Relaxed structures from a DFT study of these cases:
- a layer of atomic H on the Si-terminated IrSi(011) surface; axes b < a < c, 10.2 H atoms/nm²
- subsurface interstitial H under the Si-terminated IrSi(011) surface; axes b < a < c
- inward diffusion of H at the Si-terminated IrSi(011) surface; axes b < a < c
- outward diffusion of H at the Si-terminated IrSi(011) surface; axes b < a < c
- the transition state for diffusion of H into the Si-terminated IrSi(011) surface; axes b < a < c

They can include metastable forms, forms that only their symmetry keeps from distorting, and reference structures, such as a clean host or a free molecule. Many lattices were held, and may come from another functional. Learned potentials proposed many of the starting structures, and made any amorphous part.

A slab (8 H, 32 Ir and 32 Si atoms), relaxed in rev-vdW-DF2 with the first 20 atoms held:
72
Lattice="9.0045 0 0 -2.1388 8.7468 0 0 0 24.1" pbc="T T F"
Si 1.628 0.965 5.5
Si 7.384 2.563 5.5
Si 5.061 5.339 5.5
Si 1.812 6.936 5.5
Ir 3.87 0.513 6.288
Ir 8.356 0.492 6.288
Ir 2.784 4.865 6.288
Ir 7.303 4.887 6.288
Ir 0.675 2.987 6.55
Ir 5.194 3.008 6.55
Ir -0.377 7.381 6.55
Ir 4.108 7.36 6.55
Si 6.166 0.937 7.338
Si 2.918 2.535 7.338
Si 0.594 5.311 7.338
Si 6.351 6.908 7.338
Si 2.835 0.018 8.418
Si 8.591 1.615 8.418
Si 6.268 4.391 8.418
Si 3.02 5.989 8.418
Ir -0.475 3.926 9.246
Ir 4.009 3.902 9.246
Ir -1.563 8.276 9.246
Ir 2.958 8.299 9.246
Ir 1.89 2.026 9.471
Ir 6.416 2.056 9.471
Ir 0.844 6.429 9.471
Ir 5.323 6.399 9.471
Si 4.141 1.593 10.228
Si 1.8 4.346 10.228
Si -1.431 5.966 10.228
Si 5.233 8.72 10.228
Si 0.718 0.729 11.329
Si 7.398 3.503 11.329
Si 4.151 5.102 11.329
Si 1.826 7.877 11.329
Ir 0.647 3.042 12.13
Ir 5.134 3.021 12.129
Ir -0.438 7.395 12.129
Ir 4.08 7.415 12.13
Ir 2.99 1.166 12.297
Ir 7.513 1.191 12.296
Ir 6.423 5.539 12.297
Ir 1.941 5.564 12.296
Si 5.248 0.711 13.067
Si 2.919 3.48 13.066
Si -0.324 5.084 13.067
Si 6.352 7.853 13.066
Si -0.46 2.602 14.275
Si 5.298 4.202 14.274
Si 2.973 6.975 14.275
Si -0.273 8.575 14.274
Ir 1.784 2.135 14.908
Ir 6.284 2.133 14.907
Ir 0.712 6.506 14.907
Ir 5.216 6.508 14.907
Ir 4.139 0.29 15.049
Ir 8.636 0.283 15.048
Ir 3.064 4.657 15.048
Ir 7.571 4.663 15.048
Si 4.048 2.602 15.947
Si 0.797 4.196 15.947
Si -1.523 6.976 15.947
Si 4.23 8.569 15.947
H 1.657 1.834 16.483
H 6.547 2.326 16.483
H 5.09 6.207 16.483
H 0.975 6.699 16.483
H 4.132 2.665 17.443
H 0.755 4.101 17.444
H -1.441 7.039 17.443
H 4.189 8.473 17.443

A slab (8 H, 32 Ir and 32 Si atoms), relaxed in rev-vdW-DF2 with the first 20 atoms held:
72
Lattice="9.0045 0 0 -2.1388 8.7468 0 0 0 24.1" pbc="T T F"
Si 1.628 0.965 5.5
Si 7.384 2.563 5.5
Si 5.061 5.339 5.5
Si 1.812 6.936 5.5
Ir 3.87 0.513 6.288
Ir 8.356 0.492 6.288
Ir 2.784 4.865 6.288
Ir 7.303 4.887 6.288
Ir 0.675 2.987 6.55
Ir 5.194 3.008 6.55
Ir -0.377 7.381 6.55
Ir 4.108 7.36 6.55
Si 6.166 0.937 7.338
Si 2.918 2.535 7.338
Si 0.594 5.311 7.338
Si 6.351 6.908 7.338
Si 2.835 0.018 8.418
Si 8.591 1.615 8.418
Si 6.268 4.391 8.418
Si 3.02 5.989 8.418
Ir -0.482 3.923 9.23
Ir 4.005 3.914 9.225
Ir -1.564 8.289 9.25
Ir 2.951 8.297 9.24
Ir 1.893 2.036 9.463
Ir 6.416 2.039 9.476
Ir 0.844 6.424 9.467
Ir 5.328 6.408 9.473
Si 4.137 1.593 10.24
Si 1.803 4.351 10.249
Si -1.424 5.96 10.226
Si 5.238 8.729 10.275
Si 0.774 0.698 11.342
Si 7.457 3.456 11.331
Si 4.197 5.059 11.328
Si 1.884 7.845 11.338
Ir 0.695 3.004 12.161
Ir 5.201 2.964 12.16
Ir -0.376 7.353 12.151
Ir 4.13 7.377 12.169
Ir 3.044 1.129 12.336
Ir 6.472 5.49 12.303
Ir 7.591 1.132 12.433
Ir 2.001 5.525 12.351
Si 5.293 0.676 13.107
Si 2.971 3.443 13.07
Si -0.275 5.059 13.077
Si 6.423 7.77 13.07
Si 5.379 4.21 14.248
Si -0.427 2.619 14.302
Si 3.01 6.967 14.306
Si -0.242 8.576 14.284
Ir 1.809 2.133 14.937
Ir 0.747 6.508 14.945
Ir 5.264 6.496 14.92
Ir 6.325 2.143 15.025
Ir 4.183 0.281 15.111
Ir 8.616 0.332 15.078
Ir 3.106 4.636 15.078
Ir 7.623 4.66 15.07
Si 4.092 2.612 15.747
Si -1.494 6.943 15.946
Si 0.832 4.206 15.98
Si 4.266 8.545 16.007
H 1.686 1.928 16.526
H 5.146 6.19 16.496
H 1.019 6.708 16.516
H 6.658 2.377 16.583
H -0.042 0.283 16.652
H -1.416 7.018 17.438
H 0.791 4.105 17.476
H 4.205 8.382 17.495

A slab (8 H, 32 Ir and 32 Si atoms), relaxed in rev-vdW-DF2 with the first 20 atoms held:
72
Lattice="9.0045 0 0 -2.1388 8.7468 0 0 0 24.1" pbc="T T F"
Si 1.628 0.965 5.5
Si 7.384 2.563 5.5
Si 5.061 5.339 5.5
Si 1.812 6.936 5.5
Ir 3.87 0.513 6.288
Ir 8.356 0.492 6.288
Ir 2.784 4.865 6.288
Ir 7.303 4.887 6.288
Ir 0.675 2.987 6.55
Ir 5.194 3.008 6.55
Ir -0.377 7.381 6.55
Ir 4.108 7.36 6.55
Si 6.166 0.937 7.338
Si 2.918 2.535 7.338
Si 0.594 5.311 7.338
Si 6.351 6.908 7.338
Si 2.835 0.018 8.418
Si 8.591 1.615 8.418
Si 6.268 4.391 8.418
Si 3.02 5.989 8.418
Ir -0.484 3.923 9.249
Ir 4.005 3.915 9.222
Ir -1.561 8.283 9.243
Ir 2.951 8.296 9.235
Ir 1.897 2.031 9.467
Ir 6.407 2.051 9.467
Ir 0.839 6.422 9.471
Ir 5.34 6.403 9.477
Si 4.138 1.587 10.244
Si 1.811 4.351 10.236
Si 5.231 8.719 10.241
Si -1.434 5.96 10.267
Si 0.76 0.687 11.337
Si 7.434 3.461 11.336
Si 4.211 5.055 11.328
Si 1.883 7.839 11.336
Ir 0.698 3.001 12.138
Ir 5.182 2.98 12.164
Ir -0.389 7.36 12.165
Ir 4.15 7.365 12.172
Ir 3.044 1.117 12.335
Ir 7.55 1.157 12.326
Ir 2.012 5.529 12.334
Ir 6.503 5.481 12.422
Si 5.294 0.662 13.095
Si 2.952 3.431 13.058
Si -0.224 5.046 13.067
Si 6.392 7.826 13.103
Si -0.473 2.579 14.266
Si 5.32 4.193 14.261
Si 3 6.948 14.303
Si -0.264 8.542 14.311
Ir 1.752 2.11 14.934
Ir 0.741 6.468 14.927
Ir 6.297 2.095 14.983
Ir 5.221 6.486 14.973
Ir 4.149 0.261 15.09
Ir 8.645 0.255 15.086
Ir 3.087 4.603 15.072
Ir 7.518 4.682 15.073
Si 4.05 2.571 15.754
Si 0.824 4.191 15.941
Si -1.516 6.962 15.996
Si 4.245 8.523 15.996
H 1.555 1.815 16.505
H 5.07 6.189 16.545
H 0.992 6.66 16.505
H 6.6 2.204 16.559
H 7.654 4.354 16.646
H 0.775 4.089 17.433
H -1.375 7.06 17.484
H 4.181 8.434 17.491

A slab (8 H, 32 Ir and 32 Si atoms), relaxed in rev-vdW-DF2 with the first 20 atoms held:
72
Lattice="9.0045 0 0 -2.1388 8.7468 0 0 0 24.1" pbc="T T F"
Si 1.628 0.965 5.5
Si 7.384 2.563 5.5
Si 5.061 5.339 5.5
Si 1.812 6.936 5.5
Ir 3.87 0.513 6.288
Ir 8.356 0.492 6.288
Ir 2.784 4.865 6.288
Ir 7.303 4.887 6.288
Ir 0.675 2.987 6.55
Ir 5.194 3.008 6.55
Ir -0.377 7.381 6.55
Ir 4.108 7.36 6.55
Si 6.166 0.937 7.338
Si 2.918 2.535 7.338
Si 0.594 5.311 7.338
Si 6.351 6.908 7.338
Si 2.835 0.018 8.418
Si 8.591 1.615 8.418
Si 6.268 4.391 8.418
Si 3.02 5.989 8.418
Ir -0.499 3.929 9.195
Ir 3.999 3.919 9.201
Ir -1.577 8.291 9.169
Ir 2.934 8.297 9.224
Ir 1.895 2.032 9.465
Ir 6.41 2.042 9.458
Ir 0.837 6.416 9.467
Ir 5.329 6.408 9.458
Si 4.144 1.584 10.29
Si 1.811 4.342 10.291
Si -1.418 5.961 10.293
Si 5.242 8.716 10.29
Si 0.871 0.534 11.311
Si 4.339 4.962 11.341
Si 7.604 3.377 11.351
Si 2.022 7.738 11.371
Ir 5.351 2.883 12.214
Ir 4.271 7.253 12.232
Ir 0.826 2.875 12.254
Ir -0.219 7.277 12.272
Ir 3.212 1.032 12.444
Ir 7.707 1.03 12.414
Ir 2.122 5.404 12.426
Ir 6.643 5.406 12.417
Si 3.166 3.394 13.126
Si 5.455 0.548 13.175
H 1.655 1.503 13.197
Si -0.14 4.939 13.188
Si 6.552 7.72 13.178
Si 5.581 4.044 14.326
Si -0.244 2.421 14.415
Si 3.203 6.778 14.372
Si -0.047 8.331 14.469
Ir 5.441 6.316 15.037
Ir 1.979 1.922 15.136
Ir 6.526 1.947 15.1
Ir 0.968 6.292 15.089
Ir 4.38 0.09 15.199
Ir 8.859 0.079 15.207
Ir 3.303 4.435 15.201
Ir 7.805 4.482 15.205
Si 4.29 2.409 15.804
Si 1.015 4.009 16.112
Si -1.308 6.767 16.104
Si 4.465 8.351 16.086
H 5.288 6.008 16.609
H 1.756 1.629 16.693
H 6.845 2.165 16.665
H 1.219 6.494 16.665
H 0.967 3.917 17.609
H -1.23 6.839 17.601
H 4.406 8.246 17.582

A slab (8 H, 32 Ir and 32 Si atoms), relaxed in rev-vdW-DF2 with the first 20 atoms held:
72
Lattice="9.0045 0 0 -2.1388 8.7468 0 0 0 24.1" pbc="T T F"
Si 1.628 0.965 5.5
Si 7.384 2.563 5.5
Si 5.061 5.339 5.5
Si 1.812 6.936 5.5
Ir 3.87 0.513 6.288
Ir 8.356 0.492 6.288
Ir 2.784 4.865 6.288
Ir 7.303 4.887 6.288
Ir 0.675 2.987 6.55
Ir 5.194 3.008 6.55
Ir -0.377 7.381 6.55
Ir 4.108 7.36 6.55
Si 6.166 0.937 7.338
Si 2.918 2.535 7.338
Si 0.594 5.311 7.338
Si 6.351 6.908 7.338
Si 2.835 0.018 8.418
Si 8.591 1.615 8.418
Si 6.268 4.391 8.418
Si 3.02 5.989 8.418
Ir -0.49 3.926 9.207
Ir 3.999 3.924 9.192
Ir -1.576 8.296 9.208
Ir 2.938 8.297 9.24
Ir 1.902 2.031 9.438
Ir 6.387 2.051 9.45
Ir 0.832 6.427 9.454
Ir 5.334 6.408 9.465
Si 4.121 1.579 10.303
Si 1.823 4.357 10.253
Si -1.42 5.963 10.282
Si 5.244 8.734 10.293
Si 7.508 3.387 11.322
Si 4.308 4.968 11.335
Si 0.867 0.574 11.353
Si 1.984 7.76 11.371
Ir 0.755 2.928 12.067
Ir 5.31 2.876 12.213
Ir -0.251 7.271 12.248
Ir 4.231 7.277 12.214
Ir 7.682 1.043 12.44
Ir 2.108 5.4 12.399
Ir 6.588 5.413 12.394
Ir 3.154 1.047 12.465
Si 3.137 3.386 13.129
Si -0.172 4.938 13.132
Si 5.411 0.554 13.188
Si 6.523 7.722 13.169
H 1.34 2.536 13.628
Si 5.543 4.029 14.33
Si -0.282 2.377 14.401
Si 3.175 6.774 14.354
Si -0.052 8.385 14.414
Ir 0.925 6.296 15.023
Ir 5.426 6.31 15.017
Ir 6.487 1.943 15.118
Ir 7.795 4.457 15.147
Ir 4.367 0.075 15.217
Ir 8.847 0.072 15.205
Ir 3.277 4.436 15.205
Ir 1.988 1.897 15.258
Si 4.266 2.404 15.86
Si 0.982 4.017 16.102
Si -1.311 6.757 16.063
Si 4.449 8.333 16.082
H 5.29 5.998 16.589
H 1.169 6.507 16.6
H 6.821 2.156 16.68
H 1.564 1.616 16.785
H 0.889 3.996 17.599
H -1.234 6.798 17.561
H 4.401 8.216 17.577

A slab (8 H, 32 Ir and 32 Si atoms), relaxed in rev-vdW-DF2 with the first 20 atoms held:
72
Lattice="9.0045 0 0 -2.1388 8.7468 0 0 0 24.1" pbc="T T F"
Si 1.628 0.965 5.5
Si 7.384 2.563 5.5
Si 5.061 5.339 5.5
Si 1.812 6.936 5.5
Ir 3.87 0.513 6.288
Ir 8.356 0.492 6.288
Ir 2.784 4.865 6.288
Ir 7.303 4.887 6.288
Ir 0.675 2.987 6.55
Ir 5.194 3.008 6.55
Ir -0.377 7.381 6.55
Ir 4.108 7.36 6.55
Si 6.166 0.937 7.338
Si 2.918 2.535 7.338
Si 0.594 5.311 7.338
Si 6.351 6.908 7.338
Si 2.835 0.018 8.418
Si 8.591 1.615 8.418
Si 6.268 4.391 8.418
Si 3.02 5.989 8.418
Ir -0.521 3.91 9.223
Ir 3.984 3.948 9.192
Ir -1.559 8.303 9.236
Ir 2.931 8.279 9.227
Ir 1.891 2.061 9.446
Ir 6.384 2.013 9.481
Ir 0.834 6.402 9.458
Ir 5.339 6.411 9.467
Si 4.075 1.484 10.301
Si 1.81 4.355 10.327
Si -1.42 5.956 10.303
Si 5.263 8.715 10.329
H 5.516 3.232 10.497
Si 0.934 0.586 11.383
Si 7.682 3.38 11.414
Si 4.334 4.973 11.379
Si 2.053 7.726 11.394
Ir -0.199 7.259 12.249
Ir 0.896 2.873 12.276
Ir 5.38 2.898 12.275
Ir 4.313 7.261 12.257
Ir 6.675 5.402 12.437
Ir 3.249 1.013 12.477
Ir 7.735 1.049 12.455
Ir 2.165 5.41 12.471
Si 5.482 0.552 13.2
Si 3.147 3.339 13.179
Si -0.101 4.943 13.202
Si 6.588 7.719 13.183
Si -0.209 2.434 14.409
Si 5.607 4.067 14.366
Si 3.237 6.806 14.402
Si -0.016 8.4 14.403
Ir 2.018 1.958 15.069
Ir 6.558 1.97 15.131
Ir 0.981 6.338 15.066
Ir 5.48 6.342 15.053
Ir 4.408 0.112 15.227
Ir 8.892 0.109 15.196
Ir 3.329 4.476 15.214
Ir 7.843 4.501 15.216
Si 4.31 2.436 15.822
Si 1.052 4.031 16.103
Si -1.259 6.811 16.091
Si 4.505 8.379 16.107
H 1.798 1.675 16.641
H 5.348 6.033 16.626
H 1.228 6.548 16.642
H 6.88 2.194 16.694
H 1.015 3.94 17.6
H -1.181 6.882 17.589
H 4.459 8.265 17.602

A slab (8 H, 32 Ir and 32 Si atoms), relaxed in rev-vdW-DF2 with the first 20 atoms held:
72
Lattice="9.0045 0 0 -2.1388 8.7468 0 0 0 24.1" pbc="T T F"
Si 1.628 0.965 5.5
Si 7.384 2.563 5.5
Si 5.061 5.339 5.5
Si 1.812 6.936 5.5
Ir 3.87 0.513 6.288
Ir 8.356 0.492 6.288
Ir 2.784 4.865 6.288
Ir 7.303 4.887 6.288
Ir 0.675 2.987 6.55
Ir 5.194 3.008 6.55
Ir -0.377 7.381 6.55
Ir 4.108 7.36 6.55
Si 6.166 0.937 7.338
Si 2.918 2.535 7.338
Si 0.594 5.311 7.338
Si 6.351 6.908 7.338
Si 2.835 0.018 8.418
Si 8.591 1.615 8.418
Si 6.268 4.391 8.418
Si 3.02 5.989 8.418
Ir -0.483 3.927 9.223
Ir 3.99 3.934 9.233
Ir -1.58 8.302 9.216
Ir 2.938 8.301 9.231
Ir 1.907 2.014 9.447
Ir 0.796 6.458 9.398
Ir 6.401 2.061 9.453
Ir 5.325 6.416 9.46
Si 4.144 1.594 10.301
Si 1.813 4.278 10.294
Si -1.436 5.968 10.283
Si 5.255 8.74 10.307
H 1.513 5.947 10.947
Si 0.918 0.582 11.371
Si 7.603 3.384 11.369
Si 4.353 4.975 11.376
Si 2.071 7.854 11.411
Ir 0.856 2.906 12.225
Ir 5.358 2.904 12.237
Ir -0.193 7.28 12.268
Ir 4.289 7.28 12.252
Ir 7.73 1.056 12.443
Ir 6.663 5.428 12.424
Ir 3.222 1.047 12.459
Ir 2.176 5.416 12.52
Si 5.474 0.588 13.208
Si 3.139 3.342 13.18
Si -0.119 4.949 13.196
Si 6.574 7.737 13.18
Si 5.605 4.08 14.339
Si -0.203 2.449 14.383
Si 3.242 6.82 14.407
Si -0.007 8.411 14.414
Ir 2.016 1.968 15.072
Ir 6.561 1.985 15.106
Ir 0.984 6.343 15.074
Ir 5.482 6.35 15.055
Ir 4.414 0.123 15.232
Ir 8.899 0.121 15.192
Ir 3.334 4.485 15.216
Ir 7.841 4.508 15.212
Si 4.316 2.445 15.817
Si 1.05 4.039 16.098
Si -1.259 6.818 16.09
Si 4.514 8.395 16.104
H 1.788 1.687 16.642
H 5.349 6.04 16.628
H 6.88 2.217 16.669
H 1.219 6.562 16.651
H 1.007 3.945 17.595
H -1.184 6.892 17.587
H 4.473 8.298 17.601

A slab (8 H, 32 Ir and 32 Si atoms), relaxed in rev-vdW-DF2 with the first 20 atoms held:
72
Lattice="9.0045 0 0 -2.1388 8.7468 0 0 0 24.1" pbc="T T F"
Si 1.628 0.965 5.5
Si 7.384 2.563 5.5
Si 5.061 5.339 5.5
Si 1.812 6.936 5.5
Ir 3.87 0.513 6.288
Ir 8.356 0.492 6.288
Ir 2.784 4.865 6.288
Ir 7.303 4.887 6.288
Ir 0.675 2.987 6.55
Ir 5.194 3.008 6.55
Ir -0.377 7.381 6.55
Ir 4.108 7.36 6.55
Si 6.166 0.937 7.338
Si 2.918 2.535 7.338
Si 0.594 5.311 7.338
Si 6.351 6.908 7.338
Si 2.835 0.018 8.418
Si 8.591 1.615 8.418
Si 6.268 4.391 8.418
Si 3.02 5.989 8.418
Ir -0.498 3.936 9.187
Ir 4 3.931 9.208
Ir -1.578 8.313 9.184
Ir 2.935 8.296 9.219
Ir 6.397 2.054 9.445
Ir 1.908 2.039 9.453
Ir 0.827 6.428 9.452
Ir 5.34 6.407 9.46
Si 4.143 1.567 10.315
Si 1.821 4.357 10.307
Si -1.415 5.985 10.309
Si 5.227 8.705 10.299
H -0.287 1.84 11.305
Si 7.577 3.447 11.324
Si 1.061 0.413 11.354
Si 4.368 4.898 11.37
Si 2.076 7.678 11.38
Ir 0.859 2.836 12.244
Ir 5.404 2.807 12.244
Ir -0.135 7.152 12.314
Ir 4.31 7.196 12.262
Ir 6.661 5.366 12.449
Ir 7.767 0.933 12.459
Ir 3.243 0.962 12.461
Ir 2.193 5.321 12.476
Si 5.485 0.485 13.196
Si 3.169 3.271 13.173
Si -0.093 4.866 13.213
Si 6.621 7.651 13.206
Si -0.173 2.37 14.412
Si 5.627 3.996 14.351
Si 3.263 6.73 14.405
Si 0.017 8.324 14.446
Ir 2.043 1.886 15.08
Ir 6.588 1.895 15.095
Ir 1.014 6.255 15.087
Ir 5.506 6.27 15.068
Ir 4.438 0.04 15.235
Ir 8.925 0.042 15.213
Ir 3.361 4.398 15.217
Ir 7.861 4.427 15.223
Si 4.343 2.361 15.818
Si 1.08 3.959 16.11
Si -1.236 6.731 16.11
Si 4.534 8.31 16.107
H 5.351 5.97 16.642
H 1.826 1.602 16.65
H 6.905 2.128 16.659
H 1.271 6.463 16.663
H 1.028 3.85 17.605
H -1.158 6.806 17.607
H 4.486 8.221 17.604

A slab (8 H, 32 Ir and 32 Si atoms), relaxed in rev-vdW-DF2 with the first 20 atoms held:
72
Lattice="9.0045 0 0 -2.1388 8.7468 0 0 0 24.1" pbc="T T F"
Si 1.628 0.965 5.5
Si 7.384 2.563 5.5
Si 5.061 5.339 5.5
Si 1.812 6.936 5.5
Ir 3.87 0.513 6.288
Ir 8.356 0.492 6.288
Ir 2.784 4.865 6.288
Ir 7.303 4.887 6.288
Ir 0.675 2.987 6.55
Ir 5.194 3.008 6.55
Ir -0.377 7.381 6.55
Ir 4.108 7.36 6.55
Si 6.166 0.937 7.338
Si 2.918 2.535 7.338
Si 0.594 5.311 7.338
Si 6.351 6.908 7.338
Si 2.835 0.018 8.418
Si 8.591 1.615 8.418
Si 6.268 4.391 8.418
Si 3.02 5.989 8.418
Ir -0.492 3.927 9.211
Ir 3.999 3.925 9.209
Ir -1.569 8.299 9.216
Ir 2.94 8.302 9.217
Ir 1.898 2.037 9.452
Ir 6.401 2.05 9.457
Ir 0.838 6.425 9.452
Ir 5.334 6.412 9.468
Si 4.132 1.577 10.284
Si 1.804 4.347 10.265
Si -1.418 5.966 10.263
Si 5.244 8.728 10.29
Si 7.542 3.386 11.34
Si 4.294 4.981 11.343
Si 0.867 0.602 11.358
Si 1.988 7.775 11.359
Ir 0.792 2.915 12.201
Ir 5.299 2.904 12.211
Ir -0.263 7.275 12.225
Ir 4.222 7.286 12.23
Ir 3.161 1.041 12.421
Ir 7.67 1.061 12.414
Ir 2.089 5.424 12.387
Ir 6.567 5.442 12.372
Si 3.086 3.351 13.118
Si -0.227 4.956 13.104
Si 5.406 0.588 13.155
Si 6.52 7.748 13.156
H 1.768 5.007 14.217
Si -0.257 2.465 14.344
Si 5.566 4.102 14.306
Si 3.223 6.893 14.4
Si -0.065 8.433 14.367
Ir 5.435 6.366 15.046
Ir 1.959 1.993 15.064
Ir 6.507 2.014 15.081
Ir 0.942 6.38 15.076
Ir 8.843 0.144 15.168
Ir 4.359 0.16 15.201
Ir 3.28 4.499 15.185
Ir 7.812 4.541 15.176
Si 4.268 2.47 15.788
Si 0.965 4.014 16.126
Si -1.315 6.85 16.074
Si 4.468 8.434 16.086
H 1.752 1.681 16.63
H 6.853 2.245 16.637
H 5.32 6.057 16.62
H 1.218 6.635 16.637
H 0.951 3.948 17.623
H -1.228 6.922 17.571
H 4.409 8.323 17.581

A slab (8 H, 32 Ir and 32 Si atoms), relaxed in rev-vdW-DF2 with the first 20 atoms held:
72
Lattice="9.0045 0 0 -2.1388 8.7468 0 0 0 24.1" pbc="T T F"
Si 1.628 0.965 5.5
Si 7.384 2.563 5.5
Si 5.061 5.339 5.5
Si 1.812 6.936 5.5
Ir 3.87 0.513 6.288
Ir 8.356 0.492 6.288
Ir 2.784 4.865 6.288
Ir 7.303 4.887 6.288
Ir 0.675 2.987 6.55
Ir 5.194 3.008 6.55
Ir -0.377 7.381 6.55
Ir 4.108 7.36 6.55
Si 6.166 0.937 7.338
Si 2.918 2.535 7.338
Si 0.594 5.311 7.338
Si 6.351 6.908 7.338
Si 2.835 0.018 8.418
Si 8.591 1.615 8.418
Si 6.268 4.391 8.418
Si 3.02 5.989 8.418
Ir -0.482 3.926 9.234
Ir 4.003 3.926 9.223
Ir -1.577 8.297 9.207
Ir 2.951 8.299 9.206
Ir 1.903 2.035 9.461
Ir 6.413 2.053 9.457
Ir 0.831 6.429 9.462
Ir 5.333 6.408 9.475
Si 4.157 1.586 10.227
Si 1.807 4.357 10.28
Si -1.426 5.967 10.279
Si 5.235 8.722 10.273
Si 0.809 0.608 11.343
Si 1.941 7.772 11.325
Si 7.503 3.425 11.352
Si 4.253 5.017 11.354
Ir 0.753 2.946 12.181
Ir 5.25 2.916 12.193
Ir -0.316 7.303 12.244
Ir 4.171 7.332 12.227
Ir 3.073 1.081 12.29
Ir 7.644 1.091 12.388
Ir 2.059 5.464 12.417
Ir 6.532 5.451 12.382
Si 3.021 3.381 13.11
Si -0.217 4.985 13.147
Si 5.414 0.638 13.16
Si 6.462 7.762 13.151
H 3.667 0.2 13.607
Si -0.329 2.473 14.329
Si 5.476 4.099 14.296
Si 3.111 6.829 14.363
Si -0.202 8.385 14.454
Ir 1.893 1.975 14.996
Ir 5.355 6.368 15.018
Ir 6.429 2.011 15.075
Ir 0.859 6.364 15.07
Ir 8.743 0.155 15.173
Ir 3.194 4.496 15.156
Ir 7.718 4.528 15.155
Ir 4.309 0.129 15.268
Si 4.185 2.485 15.795
Si 0.923 4.047 16.05
Si -1.416 6.816 16.078
Si 4.408 8.396 16.082
H 1.717 1.683 16.569
H 6.752 2.233 16.639
H 5.199 6.044 16.586
H 1.104 6.525 16.65
H 0.873 3.905 17.542
H -1.344 6.895 17.574
H 4.322 8.295 17.579

A slab (8 H, 32 Ir and 32 Si atoms), relaxed in rev-vdW-DF2 with the first 20 atoms held:
72
Lattice="9.0045 0 0 -2.1388 8.7468 0 0 0 24.1" pbc="T T F"
Si 1.628 0.965 5.5
Si 7.384 2.563 5.5
Si 5.061 5.339 5.5
Si 1.812 6.936 5.5
Ir 3.87 0.513 6.288
Ir 8.356 0.492 6.288
Ir 2.784 4.865 6.288
Ir 7.303 4.887 6.288
Ir 0.675 2.987 6.55
Ir 5.194 3.008 6.55
Ir -0.377 7.381 6.55
Ir 4.108 7.36 6.55
Si 6.166 0.937 7.338
Si 2.918 2.535 7.338
Si 0.594 5.311 7.338
Si 6.351 6.908 7.338
Si 2.835 0.018 8.418
Si 8.591 1.615 8.418
Si 6.268 4.391 8.418
Si 3.02 5.989 8.418
Ir -0.492 3.929 9.212
Ir 3.998 3.927 9.204
Ir -1.568 8.297 9.221
Ir 2.938 8.302 9.215
Ir 1.898 2.04 9.461
Ir 6.402 2.053 9.451
Ir 0.834 6.423 9.457
Ir 5.331 6.41 9.457
Si 4.14 1.587 10.273
Si 1.81 4.353 10.288
Si -1.429 5.956 10.275
Si 5.237 8.722 10.265
Si 4.294 4.974 11.349
Si 1.977 7.757 11.346
Si 0.865 0.605 11.354
Si 7.552 3.401 11.351
Ir 0.781 2.911 12.221
Ir 5.302 2.899 12.214
Ir -0.266 7.278 12.223
Ir 4.23 7.283 12.209
Ir 3.14 1.056 12.396
Ir 7.654 1.051 12.377
Ir 2.102 5.427 12.42
Ir 6.59 5.425 12.4
Si 5.352 0.568 13.107
Si 3.073 3.364 13.136
Si 6.53 7.731 13.144
Si -0.171 4.971 13.152
H 7.36 0.63 14.246
Si 5.546 4.097 14.308
Si 3.184 6.829 14.349
Si -0.22 2.525 14.393
Si -0.051 8.436 14.367
Ir 0.931 6.375 15.033
Ir 5.422 6.371 15.045
Ir 1.968 1.98 15.063
Ir 6.514 2.018 15.11
Ir 4.387 0.15 15.194
Ir 8.841 0.139 15.185
Ir 3.274 4.501 15.176
Ir 7.785 4.55 15.181
Si 4.26 2.477 15.808
Si 1.007 4.084 16.078
Si -1.304 6.84 16.066
Si 4.424 8.357 16.133
H 1.777 1.702 16.637
H 5.306 6.04 16.614
H 1.192 6.59 16.605
H 6.88 2.293 16.652
H 0.955 3.981 17.573
H -1.224 6.929 17.562
H 4.403 8.285 17.629

A slab (8 H, 32 Ir and 32 Si atoms), relaxed in rev-vdW-DF2 with the first 20 atoms held:
72
Lattice="9.0045 0 0 -2.1388 8.7468 0 0 0 24.1" pbc="T T F"
Si 1.628 0.965 5.5
Si 7.384 2.563 5.5
Si 5.061 5.339 5.5
Si 1.812 6.936 5.5
Ir 3.87 0.513 6.288
Ir 8.356 0.492 6.288
Ir 2.784 4.865 6.288
Ir 7.303 4.887 6.288
Ir 0.675 2.987 6.55
Ir 5.194 3.008 6.55
Ir -0.377 7.381 6.55
Ir 4.108 7.36 6.55
Si 6.166 0.937 7.338
Si 2.918 2.535 7.338
Si 0.594 5.311 7.338
Si 6.351 6.908 7.338
Si 2.835 0.018 8.418
Si 8.591 1.615 8.418
Si 6.268 4.391 8.418
Si 3.02 5.989 8.418
Ir -0.481 3.924 9.228
Ir 3.996 3.914 9.201
Ir -1.565 8.287 9.248
Ir 2.947 8.296 9.24
Ir 1.887 2.033 9.444
Ir 6.408 2.043 9.459
Ir 0.846 6.422 9.472
Ir 5.325 6.411 9.46
Si 1.809 4.343 10.246
Si -1.429 5.96 10.246
Si 4.122 1.578 10.251
Si 5.238 8.732 10.272
Si 7.472 3.444 11.332
Si 4.22 5.058 11.316
Si 0.8 0.661 11.356
Si 1.914 7.83 11.358
Ir 0.728 2.969 12.147
Ir 5.191 2.984 12.089
Ir -0.349 7.336 12.181
Ir 4.17 7.356 12.173
Ir 6.518 5.469 12.336
Ir 3.092 1.094 12.381
Ir 7.573 1.151 12.417
Ir 2.025 5.498 12.356
Si 2.999 3.414 13.074
Si -0.247 5.017 13.108
Si 6.441 7.788 13.129
Si 5.337 0.682 13.155
Si 5.505 4.037 14.244
Si -0.362 2.511 14.28
Si 3.093 6.869 14.293
Si -0.183 8.483 14.334
Ir 1.858 2.032 14.978
Ir 0.832 6.423 14.966
Ir 5.337 6.361 14.95
Ir 3.194 4.529 15.105
Ir 7.716 4.567 15.132
Ir 4.29 0.183 15.165
Ir 8.725 0.16 15.183
Ir 6.471 2.039 15.34
Si 4.15 2.503 15.754
Si 0.919 4.107 16.01
Si -1.408 6.871 16.019
Si 4.329 8.318 16.087
H 7.777 1.372 16.321
H 5.209 5.973 16.506
H 1.097 6.619 16.541
H 1.638 1.771 16.551
H 6.292 2.715 16.795
H 0.895 4.026 17.509
H -1.335 6.872 17.519
H 4.254 8.12 17.569
